Relaxed point defects in Te2O5 (P21)

Each is one defect in a periodic cell, named by the atoms that it adds and removes. Nearby atoms may have rearranged, and its site needn't be the most stable one. Unless it was free, the lattice is the bulk crystal's, which may come from another functional.

Te in place of one O atom (O49Te21, charge +2), loosely relaxed in r2SCAN+rVV10:
70
Lattice="3.3408 4.6924 7.6374 7.435 0 -7.6452 -5.3879 9.3848 0.0039" pbc="T T T"
O 6.215 0.348 -6.129
O 3.513 5.671 -5.942
Te 6.049 2.698 -5.468
Te 2.093 4.646 -4.768
Te 2.03 9.145 -4.707
O 5.003 3.26 -3.987
O 0.143 8.49 -4.025
O 6.781 1.393 -3.859
O 1.658 6.204 -3.808
Te -0.064 6.975 -2.971
Te 5.47 7.205 -2.864
Te 4.922 1.947 -2.519
O 9.32 3.278 -1.862
O 4.026 8.038 -1.761
O -1.392 8.15 -1.759
O 1.282 7.629 -1.709
O 6.463 2.719 -1.639
O 1.023 2.933 -1.57
O 3.856 3.322 -1.635
O 6.714 7.502 -1.438
O 0.126 5.561 -0.924
O 5.482 10.059 -0.839
O 2.765 10.219 -0.782
Te -1.262 4.212 -0.703
O 5.432 5.328 -0.742
O 2.808 5.549 -0.711
O 8.163 5.558 -0.685
O 0.043 10.071 -0.668
O -2.667 10.216 -0.577
Te 9.446 4.176 -0.232
Te 1.43 6.695 -0.054
Te 4.055 8.963 -0.119
Te 4.006 4.227 0.035
Te -1.392 8.864 -0.041
Te 6.766 11.23 0.054
Te 1.403 11.279 0.093
Te 6.681 6.476 0.188
Te 1.301 1.825 0.28
O 2.641 12.58 0.635
O -0.027 7.68 0.74
O 2.629 7.954 0.661
O 5.345 12.396 0.725
O 5.357 3.04 0.803
O 5.284 7.718 0.782
O -2.717 7.761 0.756
O 2.648 3.228 0.859
O 7.887 7.812 0.903
O 4.208 9.934 1.499
O -1.243 9.781 1.625
O 4.239 5.227 1.663
O 1.586 5.82 1.66
O 1.462 10.432 1.748
O 6.832 5.643 1.852
O -4.003 10.181 2.012
O -0.814 4.632 2.131
Te 0.112 9.441 2.949
Te 5.456 4.551 3.001
Te 0.694 5.146 3.167
O 3.762 8.391 3.424
O -0.117 6.68 3.747
O 3.658 3.934 3.795
O -0.232 11.097 3.764
O 5.257 6.143 4.021
O -1.608 8.858 4.029
Te 3.473 6.938 4.566
Te -2.011 11.669 4.67
O 1.91 8.424 5.168
O -0.791 12.207 6.057
O 3.374 5.3 6.753
O 0.724 10.215 6.796

Te in place of one O atom (O49Te21, charge +4), loosely relaxed in r2SCAN+rVV10:
70
Lattice="3.3408 4.6924 7.6374 7.435 0 -7.6452 -5.3879 9.3848 0.0039" pbc="T T T"
O 6.107 0.361 -6.072
O 3.555 5.712 -5.973
Te 6.078 2.736 -5.483
Te 2.225 4.69 -4.779
Te 1.948 9.137 -4.714
O 4.972 3.177 -4.02
O 6.833 1.426 -3.886
O 0.296 8.473 -3.93
O 1.86 6.3 -3.85
Te 0.09 6.855 -2.951
Te 5.437 7.258 -2.862
Te 4.969 1.876 -2.557
O 9.313 3.396 -1.827
O -1.296 7.962 -1.786
O 3.85 3.235 -1.679
O 1.36 7.564 -1.663
O 4.014 8.03 -1.711
O 6.467 2.675 -1.639
O 1.067 2.877 -1.396
O 6.694 7.517 -1.434
O 0.179 5.505 -0.959
O 5.459 5.287 -0.771
O -2.513 10.066 -0.848
O 5.466 10.071 -0.807
O 2.827 5.479 -0.739
O 8.175 5.597 -0.677
O 0.127 9.949 -0.701
O 2.8 10.226 -0.737
Te -1.309 4.288 -0.588
Te 9.381 4.201 -0.169
Te -1.269 8.721 -0.091
Te 4.054 8.949 -0.069
Te 1.558 1.66 0.014
Te 4.04 4.174 -0.038
Te 1.483 6.618 -0.015
Te 6.733 11.268 0.026
Te 1.394 11.239 0.097
Te 6.659 6.48 0.183
O 2.579 3.115 0.731
O -2.767 7.841 0.686
O 2.633 7.912 0.723
O 2.584 12.586 0.657
O 5.292 2.951 0.772
O -0.021 7.543 0.78
O 5.267 7.691 0.817
O 5.32 12.453 0.756
O 7.868 7.812 0.919
O -1.274 9.731 1.535
O 4.161 5.129 1.61
O 4.22 9.901 1.569
O 1.57 5.669 1.651
O 6.766 5.609 1.828
O 1.428 10.409 1.758
O -4.173 10.586 1.763
O -0.902 4.689 2.25
Te 5.387 4.59 3.007
Te 0.021 9.507 2.961
Te 0.637 5.211 3.233
O -0.127 6.805 3.701
O -0.384 11.202 3.656
O 3.58 4.038 3.833
O 3.888 8.627 3.762
O 5.195 6.235 3.963
O -1.696 8.934 4.035
Te 3.444 7.038 4.592
Te -2.091 11.748 4.656
O 1.924 8.342 5.326
O -0.841 12.245 6.037
O 0.708 10.272 6.76
O 3.379 5.417 6.886

Te in place of one O atom (O49Te21, charge +6), loosely relaxed in r2SCAN+rVV10:
70
Lattice="3.3408 4.6924 7.6374 7.435 0 -7.6452 -5.3879 9.3848 0.0039" pbc="T T T"
O 3.409 5.704 -5.927
O 0.767 9.473 -5.896
Te 2.438 8.765 -5.223
Te 2.004 4.889 -4.644
O 1.669 6.691 -4.097
O 5.466 3.709 -4
O 1.271 9.36 -3.353
Te 4.826 2.374 -2.956
Te 5.326 7.017 -2.951
Te 0.165 7.68 -2.962
Te 2.79 10.852 -2.378
O 6.644 2.507 -1.81
O 3.94 8.199 -1.778
O 3.947 3.409 -1.673
O -1.32 8.221 -1.736
O 3.872 12.436 -1.701
O 1.27 2.792 -1.561
O 6.607 7.47 -1.604
O 1.345 7.549 -1.513
O 7.977 5.283 -0.855
O 5.318 5.424 -0.755
O -0.032 5.465 -0.819
O 5.332 10.086 -0.774
O 2.626 5.43 -0.716
O -2.768 10.106 -0.663
O -0.099 10.2 -0.674
O 2.595 10.081 -0.643
Te -1.356 4.171 -0.191
Te 9.288 4.179 -0.109
Te 3.931 4.298 0.028
Te 6.763 6.518 0.036
Te 4.106 8.737 0.005
Te -1.443 8.912 0.012
Te 6.794 11.101 -0.002
Te 1.303 1.875 0.087
Te 1.281 6.531 0.109
Te 1.164 11.234 0.317
O 8.142 7.679 0.609
O -2.764 7.738 0.745
O 2.609 12.372 0.73
O 5.381 12.418 0.67
O -0.014 3.098 0.772
O 2.672 3.057 0.782
O 5.334 3.173 0.833
O 2.667 7.724 0.767
O 5.449 7.715 0.839
O -0.046 7.791 0.806
O -1.365 5.136 1.475
O 4.079 9.825 1.554
O 4.124 5.255 1.652
O 6.882 5.641 1.669
O -1.263 9.833 1.681
O 1.319 5.667 1.783
O 1.41 10.219 1.805
O -4.105 10.393 1.806
Te -0.088 4.707 2.811
Te 5.521 4.857 2.944
Te 0.042 9.144 2.95
O -0.484 6.284 3.742
O 3.857 3.993 3.845
O 5.266 6.52 3.773
O 0.004 10.876 3.822
O -1.738 8.675 3.864
O 3.691 8.909 3.954
Te -1.614 11.646 4.485
Te 3.389 7.178 4.626
O 1.97 7.973 5.807
O -0.724 12.183 6.074
O 0.64 10.039 6.773
O 3.23 5.38 6.917

Te in place of one O atom (O49Te21, charge -2), loosely relaxed in r2SCAN+rVV10:
70
Lattice="3.3408 4.6924 7.6374 7.435 0 -7.6452 -5.3879 9.3848 0.0039" pbc="T T T"
O 6.231 0.316 -6.066
O 3.521 5.708 -5.921
O 3.39 10.131 -5.142
Te 7.749 2.637 -4.885
Te 2.112 4.602 -4.705
Te 1.973 8.882 -4.673
O 5.867 3.424 -4.091
O 0.151 8.354 -3.917
O 1.831 6.153 -3.728
O 1.506 10.502 -3.655
Te 5.075 7.294 -3.077
Te 5.182 2.113 -2.9
Te -0.062 6.774 -2.853
O 3.974 3.363 -1.911
O 6.568 7.351 -1.83
O -1.418 7.925 -1.847
O 3.89 8.197 -1.774
O 3.918 12.651 -1.764
O 6.563 2.746 -1.685
O 1.228 7.485 -1.595
O 1.147 2.856 -1.41
O -0.01 5.453 -1.041
O 2.863 5.516 -0.96
O -2.548 10.117 -1.029
O 5.452 5.316 -0.911
O 0.059 10.049 -0.867
O 8.115 5.457 -0.792
O 5.471 10.014 -0.793
O 2.794 10.292 -0.732
Te -1.317 4.169 -0.253
Te 4.01 4.229 -0.222
Te -1.356 8.836 -0.222
Te 9.391 4.181 -0.146
Te 6.682 6.524 -0.052
Te 4.004 8.965 -0.079
Te 1.5 1.667 0.032
Te 6.74 11.214 0.038
Te 1.338 11.267 0.017
Te 1.426 6.495 0.078
O 7.911 7.789 0.517
O 5.308 3.046 0.644
O 2.7 3.17 0.624
O 5.272 7.681 0.635
O -2.853 7.919 0.608
O -0.147 7.772 0.728
O 2.63 7.965 0.65
O 5.288 12.325 0.704
O 2.582 12.549 0.68
O -1.413 9.921 1.394
O 4.083 5.194 1.468
O 6.733 5.633 1.599
O 4.196 9.872 1.603
O 1.302 10.384 1.656
O 0.383 4.782 2.007
Te 5.375 4.728 2.82
Te -0.174 9.479 2.802
O 1.732 6.95 3.126
O -0.981 6.682 3.221
O -0.419 11.175 3.58
Te 0.523 5.633 3.675
O 5.184 6.361 3.699
O 3.6 4.089 3.836
O 3.78 8.63 3.858
O -1.904 8.99 3.913
Te -2.124 11.795 4.618
Te 3.318 6.999 4.674
O 1.861 8.072 5.678
O -0.818 12.137 6.003
O 3.314 5.279 6.774
O 0.732 10.205 6.891

Te in place of one O atom (O49Te21, charge -4), loosely relaxed in r2SCAN+rVV10:
70
Lattice="3.3408 4.6924 7.6374 7.435 0 -7.6452 -5.3879 9.3848 0.0039" pbc="T T T"
O 6.083 0.605 -6.261
O 3.487 5.864 -5.809
Te 1.834 9.164 -4.858
Te 2.266 4.763 -4.51
O 5.526 3.833 -4.184
O 6.916 1.49 -3.961
O 0.075 8.5 -3.799
O 1.942 6.328 -3.526
Te 4.99 2.437 -3.014
Te 5.339 7.015 -2.893
Te 0.029 6.952 -2.749
Te 2.937 9.807 -2.495
O 3.684 3.687 -2.433
O 9.422 3.414 -1.88
O 6.236 2.948 -1.679
O 4.062 8.075 -1.689
O 6.679 7.62 -1.625
O -1.38 7.885 -1.611
O 1.347 2.769 -1.465
O 1.252 7.537 -1.364
O 8.031 5.487 -0.871
O 5.358 5.623 -0.831
O -0.185 10.124 -0.776
O 0.054 5.409 -0.695
O 5.489 10.186 -0.692
O 2.635 5.428 -0.619
O -2.76 10.05 -0.638
Te 3.985 4.105 -0.174
Te 9.371 4.281 -0.228
Te -1.356 4.212 -0.104
Te 6.724 6.624 0.014
Te -1.359 8.893 -0.02
Te 1.377 11.226 0.145
Te 6.78 11.291 0.11
Te 1.328 1.806 0.208
Te 3.962 8.979 0.203
Te 1.378 6.512 0.28
O 5.411 12.572 0.594
O 8.049 7.823 0.683
O 2.795 12.554 0.687
O -0.076 3.045 0.795
O -2.667 7.781 0.82
O 5.407 7.856 0.834
O 2.573 3 0.909
O -0.017 7.752 0.9
O 5.586 3.014 1.041
O 2.702 7.609 1.04
O 4.172 5.113 1.549
O -1.241 5.181 1.535
O 6.786 5.758 1.672
O -1.218 9.838 1.658
O -4.095 10.24 1.806
O 1.329 5.562 1.883
O 4.26 9.963 1.883
O 1.452 10.202 1.889
Te 5.494 4.651 2.818
Te -0.106 4.534 2.965
Te 0.114 9.283 2.957
O 3.803 3.952 3.798
O 5.168 6.285 3.804
O -1.76 8.588 3.799
O -0.367 6.126 3.914
O -0.125 10.905 3.917
O 3.878 8.674 3.992
Te 3.513 7.004 4.735
Te -1.843 11.713 4.71
O 2.029 8.066 5.877
O -0.644 12.276 6.087
O 3.336 5.489 6.789
O 0.699 10.166 6.93

Te in place of one O atom (O49Te21, charge +3, atomic moments summing to 0.8 μB), loosely relaxed in r2SCAN+rVV10:
70
Lattice="3.3408 4.6924 7.6374 7.435 0 -7.6452 -5.3879 9.3848 0.0039" pbc="T T T"
O 6.161 0.368 -6.113
O 3.528 5.682 -5.954
Te 6.105 2.697 -5.453
O 6.568 4.645 -5.309
Te 2.147 4.674 -4.764
Te 1.988 9.13 -4.726
O 4.922 3.139 -4.049
O 0.216 8.501 -3.989
O 6.812 1.412 -3.888
O 1.753 6.272 -3.842
Te 0.002 6.935 -2.967
Te 5.46 7.253 -2.878
Te 4.911 1.896 -2.533
O 9.317 3.323 -1.849
O -1.352 8.065 -1.771
O 6.451 2.683 -1.657
O 3.852 3.292 -1.675
O 1.32 7.618 -1.699
O 4.022 8.035 -1.739
O 1.096 2.892 -1.492
O 6.705 7.51 -1.448
O 0.155 5.553 -0.987
O 5.433 5.316 -0.767
O 5.471 10.07 -0.82
O 2.779 10.216 -0.762
O 2.81 5.512 -0.742
O 8.142 5.543 -0.716
O 0.08 10.004 -0.679
O -2.595 10.151 -0.685
Te -1.273 4.273 -0.585
Te 9.403 4.185 -0.21
Te 1.454 6.662 -0.055
Te -1.337 8.795 -0.058
Te 4.056 8.953 -0.095
Te 4.018 4.206 -0.01
Te 6.745 11.249 0.048
Te 1.394 11.258 0.084
Te 1.417 1.753 0.161
Te 6.674 6.475 0.169
O 2.613 12.576 0.645
O -2.742 7.793 0.736
O 2.638 7.92 0.693
O 5.327 12.43 0.747
O 5.323 3.001 0.773
O 2.63 3.168 0.812
O -0.027 7.607 0.751
O 5.293 7.712 0.796
O 7.931 7.778 0.865
O 4.206 9.913 1.534
O 4.191 5.188 1.629
O 1.539 5.702 1.609
O -1.251 9.75 1.594
O 1.446 10.424 1.744
O 6.8 5.617 1.818
O -4.044 10.293 1.91
Te 5.42 4.585 2.993
Te 0.082 9.492 2.963
Te 0.696 5.225 3.231
O 3.795 8.542 3.625
O -0.11 6.8 3.698
O -0.292 11.175 3.707
O 3.625 4.001 3.824
O 5.232 6.209 3.97
O -1.639 8.929 4.048
Te 3.466 6.993 4.602
Te -2.039 11.714 4.66
O 1.916 8.321 5.336
O -0.814 12.228 6.056
O 3.359 5.354 6.811
O 0.715 10.243 6.787

Te in place of one O atom (O49Te21, charge +5, atomic moments summing to 0.9 μB), loosely relaxed in r2SCAN+rVV10:
70
Lattice="3.3408 4.6924 7.6374 7.435 0 -7.6452 -5.3879 9.3848 0.0039" pbc="T T T"
O 6.081 0.343 -6.082
O 3.568 5.719 -5.978
Te 5.995 2.517 -5.393
Te 2.217 4.728 -4.78
Te 1.944 9.047 -4.755
O 4.964 3.199 -3.981
O 6.844 1.427 -3.945
O 1.85 6.361 -3.879
O 0.31 8.497 -3.919
Te 0.076 6.876 -2.915
Te 5.39 7.209 -2.878
Te 4.878 1.919 -2.469
O 9.318 3.378 -1.87
O -1.307 8.004 -1.781
O 4.006 8.045 -1.715
O 6.439 2.678 -1.633
O 3.803 3.277 -1.641
O 1.358 7.595 -1.648
O 6.691 7.483 -1.488
O 1.047 2.929 -1.393
O 0.181 5.543 -0.965
O 5.445 5.283 -0.767
O -2.532 10.1 -0.821
O 5.464 10.097 -0.821
O 2.828 5.502 -0.716
O 8.167 5.583 -0.711
O 0.092 9.985 -0.688
O 2.781 10.232 -0.741
Te -1.291 4.305 -0.562
Te 9.379 4.197 -0.226
Te -1.284 8.741 -0.072
Te 4.053 8.967 -0.08
Te 1.534 1.72 -0.001
Te 4.029 4.207 0.013
Te 1.487 6.644 0.002
Te 6.745 11.272 0.018
Te 6.654 6.48 0.147
Te 1.39 11.248 0.111
O 2.595 12.594 0.644
O -2.79 7.873 0.696
O 2.652 7.924 0.741
O 5.296 2.983 0.797
O 2.582 3.139 0.756
O -0.028 7.564 0.79
O 5.31 7.732 0.792
O 7.936 7.802 0.848
O 5.32 12.486 0.767
O 4.192 5.191 1.638
O -1.289 9.749 1.555
O 4.227 9.925 1.555
O 0.98 1.438 1.731
O 1.586 5.701 1.671
O 6.805 5.676 1.831
O 1.421 10.404 1.763
O -0.484 4.172 2.153
Te 5.41 4.622 3.032
Te 0.026 9.457 2.955
Te 0.779 5.122 3.275
O -0.299 6.56 3.6
O -0.325 11.14 3.711
O 3.615 3.998 3.8
O 3.878 8.681 3.778
O 5.205 6.255 4.002
O -1.692 8.864 3.996
Te 3.431 7.083 4.586
Te -2.044 11.708 4.64
O 1.909 8.326 5.356
O -0.843 12.266 6.043
O 0.721 10.286 6.765
O 3.372 5.433 6.861

Te in place of one O atom (O49Te21, charge -1, atomic moments summing to 0.7 μB), loosely relaxed in r2SCAN+rVV10:
70
Lattice="3.3408 4.6924 7.6374 7.435 0 -7.6452 -5.3879 9.3848 0.0039" pbc="T T T"
O 6.23 0.355 -6.076
O 3.497 5.711 -5.883
O 3.331 10.17 -5.22
Te 2.07 4.606 -4.705
Te 1.916 8.818 -4.712
Te 7.804 2.552 -4.616
O 5.907 3.287 -4.095
O 0.132 8.332 -3.956
O 1.756 6.163 -3.736
O 1.55 10.384 -3.562
Te 5.077 7.278 -3.096
Te 5.158 2.044 -2.835
Te -0.108 6.787 -2.816
O 3.991 3.361 -1.937
O 6.581 7.352 -1.865
O -1.428 8.025 -1.825
O 3.901 8.216 -1.807
O 3.956 12.644 -1.771
O 6.567 2.73 -1.684
O 1.211 7.503 -1.592
O 1.174 2.89 -1.529
O -0.023 5.467 -1.044
O 2.859 5.522 -0.979
O 5.456 5.33 -0.947
O -2.634 10.149 -0.895
O 8.115 5.455 -0.824
O 5.481 10.047 -0.797
O 0.012 10.101 -0.84
O 2.781 10.292 -0.735
Te -1.319 4.158 -0.284
Te 9.393 4.197 -0.166
Te 4.025 4.252 -0.244
Te -1.387 8.87 -0.159
Te 6.687 6.537 -0.081
Te 4.008 8.97 -0.106
Te 1.411 1.801 0.005
Te 1.348 11.278 0.04
Te 1.427 6.506 0.079
Te 6.751 11.22 0.079
O 7.926 7.784 0.499
O 5.325 3.077 0.645
O 2.714 3.187 0.582
O 5.287 7.701 0.607
O 2.647 7.957 0.634
O -0.131 7.815 0.742
O -2.839 7.906 0.683
O 5.286 12.352 0.724
O 2.595 12.563 0.681
O 4.08 5.206 1.451
O -1.391 9.952 1.451
O 6.731 5.646 1.57
O 4.194 9.883 1.57
O 1.321 10.397 1.676
O 0.449 4.617 2.074
Te 5.383 4.737 2.787
Te -0.129 9.458 2.819
O 1.691 6.934 3.051
O -1.028 6.587 3.171
Te 0.501 5.631 3.643
O 5.156 6.371 3.67
O -0.327 11.134 3.667
O 3.624 4.044 3.812
O 3.71 8.632 3.787
O -1.896 8.959 3.869
Te 3.306 6.999 4.62
Te -2.017 11.768 4.663
O 1.845 8.086 5.639
O -0.768 12.179 6.057
O 3.334 5.285 6.763
O 0.746 10.224 6.928

Te in place of one O atom (O49Te21, charge -3, atomic moments summing to 0.7 μB), loosely relaxed in r2SCAN+rVV10:
70
Lattice="3.3408 4.6924 7.6374 7.435 0 -7.6452 -5.3879 9.3848 0.0039" pbc="T T T"
O 6.078 0.583 -6.236
O 3.479 5.875 -5.805
Te 1.85 9.115 -4.922
Te 2.278 4.753 -4.491
O 5.57 3.786 -4.207
O 1.61 10.742 -3.859
O 0.138 8.488 -3.795
O 1.954 6.314 -3.502
Te 4.988 2.445 -3.005
Te 5.363 6.972 -2.902
Te 0.042 6.939 -2.751
O 3.685 3.688 -2.464
Te 3.068 9.719 -2.53
O 9.408 3.398 -1.884
O 6.241 2.955 -1.676
O 4.063 8.064 -1.667
O 6.67 7.621 -1.622
O -1.381 7.893 -1.637
O 1.343 2.778 -1.464
O 1.259 7.577 -1.374
O 8.033 5.502 -0.863
O 5.362 5.621 -0.816
O -0.182 10.126 -0.792
O 0.053 5.436 -0.698
O -2.766 10.063 -0.654
O 5.468 10.193 -0.685
O 2.637 5.46 -0.614
Te 3.976 4.119 -0.152
Te 9.354 4.283 -0.241
Te -1.358 4.221 -0.104
Te 6.72 6.635 0.023
Te -1.371 8.896 -0.044
Te 1.364 11.238 0.128
Te 6.775 11.284 0.109
Te 1.329 1.816 0.202
Te 1.376 6.536 0.28
Te 3.952 8.982 0.261
O 5.399 12.581 0.589
O 8.048 7.83 0.684
O 2.783 12.559 0.681
O -0.079 3.048 0.8
O -2.679 7.788 0.8
O 2.567 3.002 0.927
O -0.023 7.767 0.89
O 5.403 7.859 0.86
O 5.572 3.029 1.013
O 2.686 7.627 1.077
O -1.237 5.185 1.537
O 4.168 5.12 1.557
O -1.244 9.839 1.639
O 6.789 5.762 1.681
O -4.105 10.234 1.793
O 1.328 5.575 1.877
O 4.257 9.975 1.909
O 1.423 10.235 1.889
Te 5.501 4.663 2.819
Te -0.08 4.534 2.95
Te 0.087 9.293 2.934
O 3.784 3.952 3.791
O 5.167 6.281 3.811
O -1.779 8.561 3.794
O -0.361 6.124 3.913
O -0.191 10.92 3.896
O 3.888 8.677 3.997
Te 3.507 7.011 4.737
Te -1.848 11.733 4.707
O 2.032 8.079 5.878
O -0.658 12.275 6.081
O 3.323 5.493 6.799
O 0.691 10.167 6.925

O in place of one Te atom (O51Te19, charge +2), loosely relaxed in r2SCAN+rVV10:
70
Lattice="3.3408 4.6924 7.6374 7.435 0 -7.6452 -5.3879 9.3848 0.0039" pbc="T T T"
O 6.084 0.479 -5.878
O 3.397 5.752 -5.811
O 1.854 9.562 -5.088
Te 2.002 4.632 -4.694
O 5.668 3.866 -3.954
O 1.761 10.085 -3.943
O 1.654 6.069 -3.46
Te 5.178 2.443 -2.866
Te 5.406 7.129 -2.912
Te 0.107 6.906 -2.604
O 9.416 3.391 -1.789
O 3.959 3.472 -1.808
O 6.681 2.72 -1.722
O -1.306 7.954 -1.699
O 4.064 8.035 -1.675
O 1.297 2.794 -1.588
O 6.715 7.479 -1.542
O 1.409 7.726 -1.514
O 0.052 5.633 -1.004
O 5.424 5.431 -0.77
O -2.657 10.117 -0.755
O -0.022 10.137 -0.814
O 2.733 5.51 -0.714
O 8.157 5.479 -0.654
O 5.439 10.148 -0.743
O 2.746 10.152 -0.743
Te -1.426 4.186 -0.144
Te 9.436 4.17 -0.112
Te 4.045 4.273 -0.065
Te 4.079 8.962 -0.066
Te -1.351 8.913 -0.046
Te 1.374 11.241 0.037
Te 1.399 1.882 0.091
Te 6.758 6.56 0.132
Te 1.469 6.678 0.142
Te 6.749 11.288 0.153
O 2.72 3.133 0.683
O 5.38 3.088 0.673
O 0.021 3.184 0.692
O 2.65 12.513 0.68
O -2.676 7.799 0.773
O 0.034 7.801 0.798
O 2.76 7.848 0.823
O 5.407 7.819 0.823
O 8.083 7.795 0.752
O 5.344 12.478 0.789
O -1.23 5.237 1.445
O 4.142 5.17 1.605
O -1.277 9.861 1.602
O 4.117 9.915 1.607
O 1.401 5.678 1.702
O 1.361 10.358 1.66
O 6.791 5.701 1.779
O -3.962 10.536 1.798
Te -0.015 4.735 2.856
Te 0.048 9.456 2.948
Te 5.416 4.64 2.959
O 2.745 12.137 3.482
O 3.62 8.54 3.736
O -0.333 6.333 3.755
O 5.122 6.284 3.841
O -0.272 11.104 3.775
O 3.693 3.998 3.868
O -1.637 8.771 3.944
Te 3.382 6.945 4.697
Te -1.993 11.731 4.729
O 1.989 8.113 5.814
O -0.746 12.215 6.113
O 0.649 10.161 6.91
O 3.347 5.454 6.959

O in place of one Te atom (O51Te19, charge +4), loosely relaxed in r2SCAN+rVV10:
70
Lattice="3.3408 4.6924 7.6374 7.435 0 -7.6452 -5.3879 9.3848 0.0039" pbc="T T T"
O 6.352 0.676 -6.367
O 3.314 5.795 -5.932
Te 1.833 9.305 -4.856
Te 2.102 4.7 -4.81
O 3.498 8.728 -4.626
O 0.304 8.536 -4.031
O 7.176 1.498 -3.877
O 5.975 3.964 -3.891
O 1.68 6.243 -3.825
Te 5.511 2.338 -2.97
Te -0.003 6.92 -2.96
Te 5.419 7.206 -2.817
O 4.109 3.444 -1.887
O -1.343 8.144 -1.903
O 3.924 12.605 -1.877
O 4.017 8.031 -1.715
O 6.744 2.848 -1.633
O 1.264 7.461 -1.643
O 6.72 7.59 -1.456
O 1.618 2.913 -1.168
O 2.804 0.814 -1.017
O 2.627 5.334 -0.755
O 8.032 5.494 -0.758
O 5.381 5.576 -0.785
O 0.059 10.201 -0.834
O -0.055 5.429 -0.741
O 2.687 10.096 -0.741
O 5.326 10.169 -0.729
Te 9.383 4.246 -0.346
Te 4.128 4.278 -0.219
Te -1.307 8.927 -0.196
O 2.04 2.01 -0.087
Te 3.997 8.914 -0.058
Te 1.362 6.549 0.046
Te 6.715 11.313 0.003
Te -1.456 4.327 0.083
Te 1.423 11.301 0.053
Te 6.752 6.603 0.195
O -2.714 7.84 0.549
O 5.394 12.648 0.63
O 2.824 2.774 0.689
O 5.427 3.167 0.696
O 2.691 7.711 0.704
O 0.02 7.8 0.688
O 2.756 12.535 0.655
O 5.365 7.845 0.834
O 8.054 7.842 0.902
O -0.104 3.535 1.327
O 3.961 5.066 1.517
O -1.317 9.819 1.495
O -1.539 5.604 1.568
O 3.976 9.771 1.672
O 1.392 10.483 1.713
O 1.349 5.723 1.783
O 6.639 5.712 1.824
Te -0.191 4.946 2.681
Te 0.041 9.462 2.843
Te 5.132 4.561 2.951
O -0.351 11.12 3.629
O 3.429 3.817 3.666
O 4.684 6.179 3.944
O -0.036 6.227 3.982
O -1.529 8.802 4.005
O 3.688 8.551 4.293
Te -2.119 11.567 4.627
Te 3.545 6.992 5.266
O -0.826 12.145 5.936
O 3.294 5.406 6.253
O 2.092 7.776 6.294
O 0.584 10.083 6.846

O in place of one Te atom (O51Te19, charge -2), loosely relaxed in r2SCAN+rVV10:
70
Lattice="3.3408 4.6924 7.6374 7.435 0 -7.6452 -5.3879 9.3848 0.0039" pbc="T T T"
O 3.442 5.618 -5.906
O 6.074 0.341 -5.85
O 1.261 9.088 -4.766
Te 2.069 4.674 -4.716
O 7.013 2.635 -4.288
O 1.743 6.32 -3.866
O 0.13 8.743 -3.824
O 5.63 4.524 -3.488
Te 5.523 2.636 -3.129
Te 0.026 6.96 -2.95
Te 5.4 7.146 -3.021
O -1.339 8 -1.83
O 4.04 3.309 -1.749
O 4.022 7.989 -1.709
O 4.046 12.691 -1.704
O 6.74 2.759 -1.624
O 6.694 7.421 -1.595
O 1.293 7.473 -1.62
O 1.322 2.69 -1.505
O -0.008 5.427 -0.81
O 2.711 5.412 -0.775
O -2.683 10.044 -0.775
O 0.011 10.08 -0.813
O 5.416 10.061 -0.77
O 5.396 5.405 -0.749
O 2.713 10.091 -0.737
O 8.106 5.358 -0.647
Te -1.349 8.859 -0.15
Te -1.32 4.144 -0.067
Te 4.022 4.173 -0.115
Te 4.03 8.87 -0.09
Te 1.341 11.204 0.04
Te 4.062 13.488 -0.018
Te 1.375 6.518 0.067
Te 6.749 6.51 0.084
Te 6.771 11.184 0.076
Te 1.395 1.761 0.219
O 0.05 3.095 0.74
O 2.739 3.056 0.728
O 5.401 3.065 0.738
O -2.642 7.681 0.675
O 8.1 7.705 0.725
O 0.004 7.753 0.704
O 2.691 7.753 0.719
O 2.684 12.373 0.748
O 5.397 7.759 0.781
O 5.402 12.345 0.752
O -1.295 9.775 1.538
O -1.289 5.059 1.611
O 4.107 5.127 1.564
O 4.1 9.801 1.593
O 1.368 5.655 1.692
O 1.353 10.329 1.692
O 6.749 5.679 1.757
O -3.962 10.32 1.798
Te 5.383 4.679 2.918
Te -0.031 9.42 2.927
Te -0.045 4.741 3.07
O -0.432 6.623 3.57
O -0.336 11.127 3.666
O 5.101 6.319 3.782
O 3.656 4.026 3.895
O 3.715 8.636 3.905
O -1.703 8.901 4.001
Te -2.06 11.738 4.688
Te 3.396 6.993 4.772
O 1.994 7.999 5.896
O -0.729 12.1 6.035
O 0.662 10.03 6.915
O 3.312 5.39 6.975
